Relaxed structures from a DFT study of H2 adsorbed on Mo(110) precovered with 2.3 PhEt per nm²

They can include metastable forms and reference structures, such as a clean host or a free molecule. Learned potentials proposed many of the starting structures, and made any amorphous part.

A slab (C32H42Mo100), relaxed in rev-vdW-DF2 with the first 50 atoms held:
174
Lattice="13.6343 0 0 -4.5448 12.8545 0 0 0 25" pbc="T T F"
Mo 0 0 6
Mo 2.727 0 6
Mo 5.454 0 6
Mo 8.181 0 6
Mo 10.907 0 6
Mo -0.909 2.571 6
Mo 1.818 2.571 6
Mo 4.545 2.571 6
Mo 7.272 2.571 6
Mo 9.998 2.571 6
Mo -1.818 5.142 6
Mo 0.909 5.142 6
Mo 3.636 5.142 6
Mo 6.363 5.142 6
Mo 9.089 5.142 6
Mo -2.727 7.713 6
Mo 0 7.713 6
Mo 2.727 7.713 6
Mo 5.454 7.713 6
Mo 8.181 7.713 6
Mo -3.636 10.284 6
Mo -0.909 10.284 6
Mo 1.818 10.284 6
Mo 4.545 10.284 6
Mo 7.272 10.284 6
Mo 0.909 1.286 8.226
Mo 3.636 1.286 8.226
Mo 6.363 1.286 8.226
Mo 9.089 1.286 8.226
Mo 11.816 1.286 8.226
Mo 0 3.856 8.226
Mo 2.727 3.856 8.226
Mo 5.454 3.856 8.226
Mo 8.181 3.856 8.226
Mo 10.907 3.856 8.226
Mo -0.909 6.427 8.226
Mo 1.818 6.427 8.226
Mo 4.545 6.427 8.226
Mo 7.272 6.427 8.226
Mo 9.999 6.427 8.226
Mo -1.818 8.998 8.226
Mo 0.909 8.998 8.226
Mo 3.636 8.998 8.226
Mo 6.363 8.998 8.226
Mo 9.089 8.998 8.226
Mo -2.727 11.569 8.226
Mo 0 11.569 8.226
Mo 2.727 11.569 8.226
Mo 5.454 11.569 8.226
Mo 8.181 11.569 8.226
Mo 2.727 0.006 10.431
Mo 4.549 2.58 10.432
Mo 9.996 2.582 10.447
Mo 6.363 5.14 10.431
Mo 11.814 5.124 10.427
Mo 0.012 7.715 10.432
Mo 8.178 7.708 10.423
Mo 1.829 10.274 10.43
Mo 9.992 10.29 10.417
Mo 3.646 12.852 10.43
Mo 10.901 0.026 10.455
Mo -0.883 2.552 10.488
Mo 1.839 2.569 10.46
Mo 7.27 2.572 10.476
Mo 0.886 5.147 10.455
Mo 3.624 5.142 10.482
Mo 9.079 5.159 10.471
Mo -2.726 7.71 10.468
Mo 2.73 7.721 10.465
Mo 5.475 7.706 10.463
Mo -0.903 10.284 10.466
Mo 4.521 10.282 10.453
Mo 7.254 10.295 10.485
Mo -4.534 12.837 10.459
Mo 0.913 12.852 10.467
Mo 6.348 1.269 12.556
Mo 11.809 1.287 12.585
Mo 2.686 3.836 12.557
Mo -0.005 3.869 12.594
Mo 10.897 3.869 12.569
Mo 4.546 6.421 12.638
Mo 10.029 6.417 12.563
Mo -1.846 9.004 12.569
Mo 3.671 9 12.576
Mo 6.381 9.023 12.558
Mo 9.13 9.006 12.634
Mo 0.015 11.533 12.559
Mo 8.194 11.593 12.572
Mo 3.627 1.269 12.668
Mo 9.098 1.262 12.703
Mo 5.462 3.832 12.698
Mo 8.204 3.874 12.654
Mo -0.914 6.426 12.672
Mo 7.279 6.452 12.741
Mo 0.893 8.969 12.695
Mo 5.468 11.54 12.743
Mo -2.708 11.583 12.678
Mo 2.729 11.58 12.678
Mo 0.9 1.304 12.776
Mo 1.846 6.429 12.752
H 8.781 9.539 14.4
H 9.462 8.96 14.478
C 7.506 0.426 14.647
C -0.79 8.098 14.602
C -1.159 12.29 14.621
C 7.781 5.044 14.747
C 4.917 5.234 14.737
C 5.742 6.44 14.732
C 9.967 0.171 14.826
C 3.582 0.866 14.848
C 2.415 1.709 14.82
C 6.954 3.84 14.763
C 0.218 5.858 14.77
C 3.962 11.022 14.75
C -3.605 12.567 14.813
H 6.633 1.043 14.929
C 8.818 1.03 14.88
C 1.051 1.172 14.939
C 5.526 3.944 14.907
C 1.55 6.444 14.923
C -0.976 6.663 14.85
C 1.656 7.89 14.916
H -1.678 8.713 14.866
C 0.502 8.736 14.88
C 5.321 11.568 14.904
C -2.465 11.694 14.869
H -0.291 11.651 14.88
C 2.783 11.848 14.856
C 7.178 6.355 14.954
H 0.12 4.815 15.104
H 8.797 4.943 15.144
H 3.89 5.322 15.09
H 5.277 7.357 15.114
H 3.867 9.977 15.085
H 10.914 0.594 15.184
H 2.534 2.742 15.18
H 7.401 2.938 15.171
H 10.552 6.629 15.222
H 9.073 12.149 15.155
H 2.589 8.307 15.305
H 4.475 1.198 15.381
H 8.922 1.979 15.41
H 4.977 3.161 15.429
H 0.528 9.691 15.411
H -2.551 10.72 15.354
H 1.907 11.476 15.391
H 11.373 5.082 15.502
H 2.276 5.885 15.517
C -2.162 6.175 15.644
H 6.197 9.751 15.582
H 7.304 11.12 15.614
H 12.695 1.57 15.652
H 0.148 2.949 15.735
C 6.26 10.827 15.827
C 0.098 1.859 15.897
H 8.868 7.288 15.897
H 7.419 8.283 15.859
C 7.775 7.253 16.011
C -2.065 6.511 17.138
H -2.005 7.6 17.294
C 5.944 11.048 17.311
C 0.403 1.536 17.366
C 7.416 6.783 17.427
H 4.914 10.738 17.545
H 0.321 0.454 17.556
H 1.426 1.844 17.632
H 7.783 5.76 17.609
H -1.165 6.058 17.581
H 6.326 6.778 17.578
H 6.043 12.111 17.579
H 10.691 6.137 17.686
H -0.296 2.054 18.039
H 6.628 10.47 17.951
H 7.862 7.445 18.186

A slab (C32H42Mo100), relaxed in rev-vdW-DF2 with the first 50 atoms held:
174
Lattice="13.6343 0 0 -4.5448 12.8545 0 0 0 25" pbc="T T F"
Mo 0 0 6
Mo 2.727 0 6
Mo 5.454 0 6
Mo 8.181 0 6
Mo 10.907 0 6
Mo -0.909 2.571 6
Mo 1.818 2.571 6
Mo 4.545 2.571 6
Mo 7.272 2.571 6
Mo 9.998 2.571 6
Mo -1.818 5.142 6
Mo 0.909 5.142 6
Mo 3.636 5.142 6
Mo 6.363 5.142 6
Mo 9.089 5.142 6
Mo -2.727 7.713 6
Mo 0 7.713 6
Mo 2.727 7.713 6
Mo 5.454 7.713 6
Mo 8.181 7.713 6
Mo -3.636 10.284 6
Mo -0.909 10.284 6
Mo 1.818 10.284 6
Mo 4.545 10.284 6
Mo 7.272 10.284 6
Mo 0.909 1.286 8.226
Mo 3.636 1.286 8.226
Mo 6.363 1.286 8.226
Mo 9.089 1.286 8.226
Mo 11.816 1.286 8.226
Mo 0 3.856 8.226
Mo 2.727 3.856 8.226
Mo 5.454 3.856 8.226
Mo 8.181 3.856 8.226
Mo 10.907 3.856 8.226
Mo -0.909 6.427 8.226
Mo 1.818 6.427 8.226
Mo 4.545 6.427 8.226
Mo 7.272 6.427 8.226
Mo 9.999 6.427 8.226
Mo -1.818 8.998 8.226
Mo 0.909 8.998 8.226
Mo 3.636 8.998 8.226
Mo 6.363 8.998 8.226
Mo 9.089 8.998 8.226
Mo -2.727 11.569 8.226
Mo 0 11.569 8.226
Mo 2.727 11.569 8.226
Mo 5.454 11.569 8.226
Mo 8.181 11.569 8.226
Mo 5.44 0.003 10.415
Mo 10.92 0.01 10.432
Mo -0.901 2.556 10.437
Mo 7.264 2.572 10.421
Mo 0.911 5.139 10.434
Mo 9.088 5.151 10.433
Mo 2.737 7.706 10.427
Mo 10.898 7.72 10.428
Mo -0.917 10.284 10.434
Mo 4.545 10.276 10.428
Mo 2.747 0 10.46
Mo 8.18 0.002 10.461
Mo 1.792 2.568 10.459
Mo 4.529 2.587 10.495
Mo 9.989 2.577 10.46
Mo -1.816 5.146 10.475
Mo 6.377 5.123 10.465
Mo 3.634 5.161 10.464
Mo -0.001 7.71 10.471
Mo 5.456 7.7 10.481
Mo 8.178 7.729 10.482
Mo -3.63 10.265 10.466
Mo 1.816 10.276 10.465
Mo 7.261 10.304 10.46
Mo -4.518 12.832 10.492
Mo 6.379 1.25 12.629
Mo 0.903 1.295 12.591
Mo 3.639 1.274 12.585
Mo 9.096 1.283 12.571
Mo 11.8 1.298 12.573
Mo 10.935 3.794 12.576
Mo 5.467 3.869 12.6
Mo -0.935 6.43 12.574
Mo 4.539 6.418 12.57
Mo 0.938 8.985 12.564
Mo 9.092 9.026 12.573
Mo 2.712 11.589 12.562
Mo 8.159 11.575 12.596
Mo 2.742 3.842 12.726
Mo -0.013 3.869 12.74
Mo 8.189 3.856 12.665
Mo 1.808 6.419 12.685
Mo 7.277 6.447 12.749
Mo 9.991 6.41 12.667
Mo -1.81 9.013 12.681
Mo 3.647 9.023 12.691
Mo 6.36 8.982 12.749
Mo -0.008 11.553 12.676
Mo 5.442 11.587 12.675
Mo -2.753 11.577 12.772
H 5.844 1.291 14.432
H 6.714 1.062 14.471
C 9.74 4.522 14.535
C 0.233 5.561 14.621
C -0.195 9.825 14.631
C 3.898 10.925 14.601
C 1.311 3.342 14.713
H 5.499 3.493 14.794
H 10.607 3.858 14.759
C 9.954 5.947 14.823
C 8.775 6.769 14.839
C -2.652 10.039 14.831
C 6.344 10.728 14.786
C -1.226 12.071 14.805
C 8.462 3.905 14.88
C 2.632 3.957 14.885
C 0.083 4.118 14.9
C 2.692 5.41 14.855
H -0.65 6.164 14.917
C 1.516 6.224 14.874
C 7.447 6.179 14.946
C 4.913 8.689 14.901
C -1.489 9.191 14.867
H 0.687 9.207 14.891
C 6.24 9.274 14.919
C 3.727 9.492 14.872
C -0.038 11.258 14.862
C -2.574 11.501 14.938
H 3.02 11.554 14.863
C 5.185 11.583 14.859
C 7.311 4.733 14.975
H 3.418 0.259 15.145
H 1.252 2.3 15.065
H 7.294 11.169 15.122
H 3.623 5.868 15.202
H 8.877 7.792 15.215
H 10.038 9.609 15.191
H 9.015 0.711 15.267
H 8.447 2.893 15.285
H 4.822 7.667 15.28
H 3.397 3.403 15.433
H 10.834 6.264 15.387
H 1.543 7.191 15.381
H -1.541 8.23 15.383
H 2.84 9.146 15.408
H 0.854 11.642 15.359
H 10.759 0.495 15.507
C 6.019 4.174 15.524
H 6.679 6.746 15.476
H 7.03 8.761 15.472
C 9.779 0.007 15.662
H 0.957 0.406 15.654
H 5.329 5.009 15.71
H 9.083 11.793 15.721
H 12.5 2.616 15.853
C -3.534 12.184 15.893
C -0.819 3.662 16.03
H 11.902 4.275 16.049
H 6.772 2.443 16.645
C 6.187 3.359 16.812
H 5.204 3.062 17.211
C 4.986 12.633 17.16
H 3.999 12.178 17.332
H 0.764 3.134 17.448
C -0.127 3.778 17.396
C -3.142 11.993 17.363
H 6.703 3.957 17.579
H 0.198 4.814 17.584
H -3.118 10.925 17.629
H 5.746 11.956 17.582
H -2.141 12.408 17.561
H 9.572 0.728 17.716
H -3.857 12.495 18.032
H -0.808 3.483 18.209

A slab (C32H42Mo100), relaxed in rev-vdW-DF2 with the first 50 atoms held:
174
Lattice="13.6343 0 0 -4.5448 12.8545 0 0 0 25" pbc="T T F"
Mo 0 0 6
Mo 2.727 0 6
Mo 5.454 0 6
Mo 8.181 0 6
Mo 10.907 0 6
Mo -0.909 2.571 6
Mo 1.818 2.571 6
Mo 4.545 2.571 6
Mo 7.272 2.571 6
Mo 9.998 2.571 6
Mo -1.818 5.142 6
Mo 0.909 5.142 6
Mo 3.636 5.142 6
Mo 6.363 5.142 6
Mo 9.089 5.142 6
Mo -2.727 7.713 6
Mo 0 7.713 6
Mo 2.727 7.713 6
Mo 5.454 7.713 6
Mo 8.181 7.713 6
Mo -3.636 10.284 6
Mo -0.909 10.284 6
Mo 1.818 10.284 6
Mo 4.545 10.284 6
Mo 7.272 10.284 6
Mo 0.909 1.286 8.226
Mo 3.636 1.286 8.226
Mo 6.363 1.286 8.226
Mo 9.089 1.286 8.226
Mo 11.816 1.286 8.226
Mo 0 3.856 8.226
Mo 2.727 3.856 8.226
Mo 5.454 3.856 8.226
Mo 8.181 3.856 8.226
Mo 10.907 3.856 8.226
Mo -0.909 6.427 8.226
Mo 1.818 6.427 8.226
Mo 4.545 6.427 8.226
Mo 7.272 6.427 8.226
Mo 9.999 6.427 8.226
Mo -1.818 8.998 8.226
Mo 0.909 8.998 8.226
Mo 3.636 8.998 8.226
Mo 6.363 8.998 8.226
Mo 9.089 8.998 8.226
Mo -2.727 11.569 8.226
Mo 0 11.569 8.226
Mo 2.727 11.569 8.226
Mo 5.454 11.569 8.226
Mo 8.181 11.569 8.226
Mo 10.926 -0.001 10.434
Mo -0.891 2.562 10.431
Mo 4.537 2.58 10.446
Mo 0.918 5.135 10.437
Mo 6.369 5.131 10.434
Mo 9.08 5.165 10.447
Mo 2.734 7.706 10.434
Mo 8.188 7.71 10.431
Mo -0.937 10.285 10.449
Mo 4.547 10.259 10.43
Mo -1.808 12.845 10.43
Mo 3.648 12.847 10.445
Mo 5.447 0.026 10.451
Mo 1.824 2.566 10.483
Mo 7.244 2.578 10.451
Mo 9.999 2.576 10.47
Mo -1.808 5.122 10.459
Mo 3.644 5.142 10.482
Mo -2.72 7.713 10.472
Mo 0.012 7.706 10.461
Mo 5.477 7.703 10.475
Mo 1.8 10.292 10.461
Mo 7.267 10.276 10.48
Mo 9.991 10.295 10.455
Mo -4.537 12.852 10.478
Mo 10.893 3.822 12.542
Mo 0.932 9.002 12.54
Mo 6.392 1.247 12.576
Mo 0.921 1.27 12.565
Mo 9.035 1.27 12.555
Mo -0.937 6.413 12.633
Mo 10.008 6.381 12.608
Mo 4.547 6.475 12.569
Mo -1.783 8.991 12.599
Mo 3.654 8.98 12.572
Mo 6.36 9.008 12.612
Mo 9.093 8.974 12.613
Mo 2.744 11.528 12.555
Mo 11.821 1.238 12.686
Mo 3.655 1.276 12.68
Mo -0.002 3.824 12.705
Mo 8.232 3.827 12.729
Mo 2.735 3.879 12.659
Mo 5.496 3.869 12.699
Mo 1.807 6.444 12.736
Mo 7.278 6.44 12.696
Mo 0.051 11.544 12.71
Mo -2.686 11.584 12.705
Mo 5.426 11.562 12.669
Mo 8.203 11.567 12.751
H 9.467 8.81 14.448
H 8.613 9.052 14.407
C 5.786 5.625 14.53
C 9.992 0.373 14.568
C 2.237 0.504 14.62
C 4.692 0.286 14.718
C 8.248 5.507 14.698
H 9.092 0.995 14.794
C 3.535 1.141 14.843
C 1.508 3.884 14.774
C 2.291 5.117 14.785
C -0.585 5.191 14.779
H 4.901 6.242 14.811
C 7.049 6.337 14.847
C 0.199 6.42 14.75
C 6.448 10.996 14.796
C 5.252 11.8 14.844
C 11.272 1.021 14.873
H 1.377 1.123 14.923
C 0.074 3.924 14.925
C 8.17 4.052 14.911
C 5.657 4.2 14.877
C 1.639 6.405 14.94
H -1.968 9.017 14.892
C 7.771 11.599 14.944
C 0.022 11.697 14.91
C -2.467 11.924 14.9
C 12.416 0.182 14.99
H 5.663 0.706 15.021
C 6.866 3.445 14.955
H 9.19 5.969 15.049
C -1.293 11.109 14.978
H -1.621 5.256 15.121
H -0.303 7.326 15.1
H 6.356 9.956 15.135
H 1.994 2.995 15.171
H 3.292 5.055 15.214
H 3.129 11.808 15.168
H 6.814 2.422 15.338
H 13.317 0.604 15.432
H 11.27 2.003 15.354
H 3.622 2.07 15.408
H -0.437 3.104 15.431
H 8.998 3.543 15.413
H 4.779 3.829 15.412
H 0.848 11.158 15.381
H -3.358 11.594 15.431
H 1.842 8.451 15.547
C -1.378 9.711 15.549
H 3.915 10.241 15.456
H 8.53 11.011 15.464
H 3.34 7.534 15.613
H -0.358 9.3 15.596
C 4.036 11.33 15.605
H 6.131 8.046 15.747
C 2.259 7.464 15.826
C 6.977 7.362 15.954
H 7.893 7.974 15.972
C -2.026 9.643 16.937
H -3.087 9.93 16.905
C 4.102 11.654 17.104
C 6.775 6.713 17.331
C 2.03 7.196 17.319
H -1.968 8.619 17.337
H 4.189 12.739 17.269
H 5.843 6.126 17.36
H 7.606 6.03 17.568
H 2.471 6.233 17.619
H 0.954 7.158 17.552
H -1.512 10.319 17.637
H 4.977 11.172 17.567
H 3.199 11.3 17.625
H 2.486 7.986 17.936
H 6.721 7.475 18.124

A slab (C32H42Mo100), relaxed in rev-vdW-DF2 with the first 50 atoms held:
174
Lattice="13.6343 0 0 -4.5448 12.8545 0 0 0 25" pbc="T T F"
Mo 0 0 6
Mo 2.727 0 6
Mo 5.454 0 6
Mo 8.181 0 6
Mo 10.907 0 6
Mo -0.909 2.571 6
Mo 1.818 2.571 6
Mo 4.545 2.571 6
Mo 7.272 2.571 6
Mo 9.998 2.571 6
Mo -1.818 5.142 6
Mo 0.909 5.142 6
Mo 3.636 5.142 6
Mo 6.363 5.142 6
Mo 9.089 5.142 6
Mo -2.727 7.713 6
Mo 0 7.713 6
Mo 2.727 7.713 6
Mo 5.454 7.713 6
Mo 8.181 7.713 6
Mo -3.636 10.284 6
Mo -0.909 10.284 6
Mo 1.818 10.284 6
Mo 4.545 10.284 6
Mo 7.272 10.284 6
Mo 0.909 1.286 8.226
Mo 3.636 1.286 8.226
Mo 6.363 1.286 8.226
Mo 9.089 1.286 8.226
Mo 11.816 1.286 8.226
Mo 0 3.856 8.226
Mo 2.727 3.856 8.226
Mo 5.454 3.856 8.226
Mo 8.181 3.856 8.226
Mo 10.907 3.856 8.226
Mo -0.909 6.427 8.226
Mo 1.818 6.427 8.226
Mo 4.545 6.427 8.226
Mo 7.272 6.427 8.226
Mo 9.999 6.427 8.226
Mo -1.818 8.998 8.226
Mo 0.909 8.998 8.226
Mo 3.636 8.998 8.226
Mo 6.363 8.998 8.226
Mo 9.089 8.998 8.226
Mo -2.727 11.569 8.226
Mo 0 11.569 8.226
Mo 2.727 11.569 8.226
Mo 5.454 11.569 8.226
Mo 8.181 11.569 8.226
Mo 8.15 0.005 10.448
Mo 13.626 0.009 10.439
Mo -0.891 2.573 10.44
Mo 1.822 2.57 10.441
Mo 7.278 2.565 10.433
Mo 9.993 2.592 10.443
Mo 3.643 5.138 10.44
Mo -0.008 7.717 10.433
Mo 5.453 7.694 10.435
Mo 7.285 10.285 10.432
Mo 5.432 -0.001 10.456
Mo 4.546 2.571 10.481
Mo -1.809 5.13 10.46
Mo 0.915 5.141 10.482
Mo 6.387 5.132 10.478
Mo 9.105 5.15 10.458
Mo 2.719 7.721 10.464
Mo 8.165 7.712 10.462
Mo 10.897 7.704 10.468
Mo -3.63 10.291 10.478
Mo -0.884 10.273 10.453
Mo 1.821 10.3 10.451
Mo 4.552 10.271 10.455
Mo -1.835 12.849 10.468
Mo 6.351 12.85 10.455
Mo 11.802 1.278 12.548
Mo -2.737 11.548 12.549
Mo 3.634 1.281 12.648
Mo 5.456 3.893 12.573
Mo 10.917 3.851 12.585
Mo 1.88 6.44 12.566
Mo 4.556 6.438 12.567
Mo 7.293 6.436 12.598
Mo 9.996 6.409 12.578
Mo 3.638 9.003 12.578
Mo -0.024 11.563 12.604
Mo 2.756 11.55 12.565
Mo 5.428 11.553 12.562
Mo 0.901 1.281 12.703
Mo 6.377 1.278 12.696
Mo 9.113 1.254 12.719
Mo 8.187 3.833 12.711
Mo -0.003 3.859 12.651
Mo -0.905 6.456 12.687
Mo -1.825 9.003 12.72
Mo 0.938 8.991 12.691
Mo 6.348 8.997 12.677
Mo 9.096 8.986 12.744
Mo 8.172 11.53 12.709
Mo 2.749 3.872 12.757
H 11.98 0.873 14.378
H 11.546 1.606 14.399
C 6.632 2.966 14.585
C 0.766 7.301 14.588
C 6.455 10.632 14.602
H -0.379 11.752 14.722
C 7.665 0.734 14.826
C 2.369 1.232 14.766
C 3.244 2.405 14.751
C 0.402 2.713 14.786
C 9.079 2.79 14.783
C 1.273 3.879 14.775
C -0.546 6.689 14.841
H 1.649 6.673 14.832
C -1.674 7.578 14.818
C 7.475 8.401 14.762
C 8.986 1.333 14.89
C 0.95 1.393 14.929
C 6.477 1.533 14.866
H 5.757 3.59 14.861
C 7.91 3.644 14.871
C 0.967 8.708 14.91
C -1.511 9.024 14.906
C 8.811 8.986 14.911
C 6.271 9.198 14.852
C -0.159 9.576 14.939
C 8.911 10.433 14.89
H 5.567 11.249 14.867
C 7.748 11.27 14.879
C 2.705 3.74 14.96
H 2.784 0.294 15.135
H -0.621 2.867 15.135
H 10.024 3.233 15.138
H 7.387 7.357 15.093
H 4.239 2.266 15.168
H 0.855 4.794 15.187
H 11.01 7.166 15.177
H 3.046 12.543 15.155
H 1.915 9.04 15.338
H 4.172 9.218 15.283
H -3.797 10.876 15.273
H 0.376 0.613 15.43
H 9.774 0.785 15.413
H 5.61 1.14 15.401
H -0.641 5.771 15.425
H -2.29 9.581 15.426
C 0.052 10.983 15.437
H 4.942 7.628 15.457
H 9.55 8.419 15.481
H 1.134 11.181 15.489
H 7.764 12.184 15.478
H 7.057 5.46 15.596
H 4.475 4.725 15.709
H 8.826 5.384 15.741
C 5.089 8.707 15.651
H 3.017 5.691 15.812
C 3.398 4.664 15.941
C 7.899 4.791 15.855
H -1.695 11.227 16.75
C -0.598 11.284 16.795
H -0.328 12.294 17.139
C 5.241 8.955 17.159
C 7.744 4.318 17.307
H 6.812 3.745 17.435
C 3.203 4.218 17.396
H 5.355 10.03 17.372
H 6.132 8.44 17.549
H -0.253 10.558 17.548
H 3.617 3.21 17.56
H 8.581 3.665 17.6
H 2.133 4.186 17.657
H 4.362 8.587 17.711
H 7.717 5.172 18.002
H 3.705 4.908 18.092

A slab (C32H42Mo100), relaxed in rev-vdW-DF2 with the first 50 atoms held:
174
Lattice="13.6343 0 0 -4.5448 12.8545 0 0 0 25" pbc="T T F"
Mo 0 0 6
Mo 2.727 0 6
Mo 5.454 0 6
Mo 8.181 0 6
Mo 10.907 0 6
Mo -0.909 2.571 6
Mo 1.818 2.571 6
Mo 4.545 2.571 6
Mo 7.272 2.571 6
Mo 9.998 2.571 6
Mo -1.818 5.142 6
Mo 0.909 5.142 6
Mo 3.636 5.142 6
Mo 6.363 5.142 6
Mo 9.089 5.142 6
Mo -2.727 7.713 6
Mo 0 7.713 6
Mo 2.727 7.713 6
Mo 5.454 7.713 6
Mo 8.181 7.713 6
Mo -3.636 10.284 6
Mo -0.909 10.284 6
Mo 1.818 10.284 6
Mo 4.545 10.284 6
Mo 7.272 10.284 6
Mo 0.909 1.286 8.226
Mo 3.636 1.286 8.226
Mo 6.363 1.286 8.226
Mo 9.089 1.286 8.226
Mo 11.816 1.286 8.226
Mo 0 3.856 8.226
Mo 2.727 3.856 8.226
Mo 5.454 3.856 8.226
Mo 8.181 3.856 8.226
Mo 10.907 3.856 8.226
Mo -0.909 6.427 8.226
Mo 1.818 6.427 8.226
Mo 4.545 6.427 8.226
Mo 7.272 6.427 8.226
Mo 9.999 6.427 8.226
Mo -1.818 8.998 8.226
Mo 0.909 8.998 8.226
Mo 3.636 8.998 8.226
Mo 6.363 8.998 8.226
Mo 9.089 8.998 8.226
Mo -2.727 11.569 8.226
Mo 0 11.569 8.226
Mo 2.727 11.569 8.226
Mo 5.454 11.569 8.226
Mo 8.181 11.569 8.226
Mo 5.466 0.005 10.434
Mo 13.624 0.009 10.431
Mo 1.805 2.569 10.434
Mo 7.268 2.566 10.435
Mo 9.086 5.141 10.43
Mo 3.635 5.162 10.427
Mo 5.455 7.701 10.447
Mo 10.903 7.703 10.433
Mo -0.906 10.282 10.434
Mo 7.262 10.287 10.431
Mo 2.721 0.003 10.471
Mo 10.933 -0.001 10.453
Mo 4.534 2.58 10.466
Mo 9.98 2.576 10.457
Mo 12.721 2.563 10.462
Mo -1.808 5.143 10.483
Mo 0.932 5.138 10.455
Mo 6.37 5.127 10.464
Mo -0.022 7.716 10.461
Mo 2.699 7.736 10.49
Mo 8.184 7.711 10.477
Mo 1.806 10.304 10.46
Mo 4.555 10.258 10.457
Mo 9.996 10.286 10.467
Mo 3.662 12.835 10.483
Mo 3.698 1.286 12.58
Mo 6.343 1.295 12.576
Mo 9.062 1.26 12.554
Mo 11.781 1.284 12.572
Mo 5.428 3.861 12.553
Mo 10.906 3.86 12.637
Mo -0.872 6.448 12.557
Mo 1.818 6.419 12.594
Mo 4.55 6.415 12.565
Mo 7.246 6.408 12.649
Mo 3.647 9.002 12.584
Mo 9.104 9.008 12.555
Mo -2.739 11.605 12.561
Mo 2.703 11.559 12.573
Mo 0.923 1.316 12.682
Mo 8.172 3.828 12.72
Mo 2.73 3.857 12.681
Mo 9.982 6.44 12.708
Mo -1.81 9.016 12.672
Mo 6.357 9.018 12.701
Mo -0.012 11.567 12.701
Mo 8.176 11.558 12.675
Mo -0.03 3.854 12.752
Mo 0.916 8.982 12.778
Mo 5.443 11.601 12.759
C 2.628 2.214 14.598
C 7.937 9.823 14.649
C -1.576 10.829 14.635
C 9.672 3.793 14.747
C 10.495 4.998 14.749
C 1.566 4.427 14.766
C 7.633 5.18 14.759
C 8.455 6.387 14.771
C -0.593 8.56 14.82
C 5.475 10.093 14.812
C 0.875 10.563 14.819
C 6.949 12.087 14.77
C 1.347 1.545 14.862
H 3.531 1.618 14.86
C 0.173 2.364 14.896
C 2.779 3.651 14.857
C 0.247 3.814 14.919
C 8.236 3.87 14.929
C 9.886 6.292 14.914
C 0.769 9.102 14.941
C 6.622 9.228 14.878
H 8.806 9.198 14.927
C -1.765 9.397 14.854
C 8.125 11.255 14.858
C -0.273 11.428 14.886
H -2.446 11.462 14.895
C 5.587 11.55 14.916
H 11.597 0.273 15.111
H 10.137 2.87 15.109
H 11.521 4.908 15.105
H 6.609 5.277 15.135
H 1.64 5.473 15.099
H 8.003 7.286 15.18
H -0.709 7.524 15.174
H 4.525 9.672 15.165
H 1.829 10.987 15.161
H 12.884 1.923 15.28
H 4.87 3.733 15.296
H 1.341 0.591 15.393
H 6.509 8.279 15.404
H -2.658 9.053 15.379
H 9.006 11.62 15.389
H -0.19 12.399 15.378
H -0.491 4.354 15.518
H 4.012 5.264 15.527
H 10.427 7.068 15.457
H 7.952 1.846 15.554
H 6.486 2.801 15.567
H 2.762 8.699 15.648
H 3.607 12.063 15.61
H 9.339 0.506 15.699
C 3.93 4.171 15.68
H 1.67 7.325 15.741
C 7.56 2.844 15.809
C 1.724 8.416 15.898
C 4.661 12.277 15.865
C 3.784 3.85 17.174
H 3.744 2.762 17.34
C 7.756 3.127 17.303
C 4.928 11.939 17.337
C 1.429 8.746 17.367
H 11.792 2.413 17.513
H 4.743 10.872 17.537
H 8.824 3.13 17.568
H 7.341 4.111 17.575
H 2.856 4.285 17.576
H 0.403 8.45 17.638
H 1.524 9.827 17.554
H 5.975 12.15 17.606
H 11.258 1.901 17.653
H 4.63 4.252 17.751
H 7.252 2.365 17.918
H 2.125 8.221 18.038
H 4.277 12.527 18.003
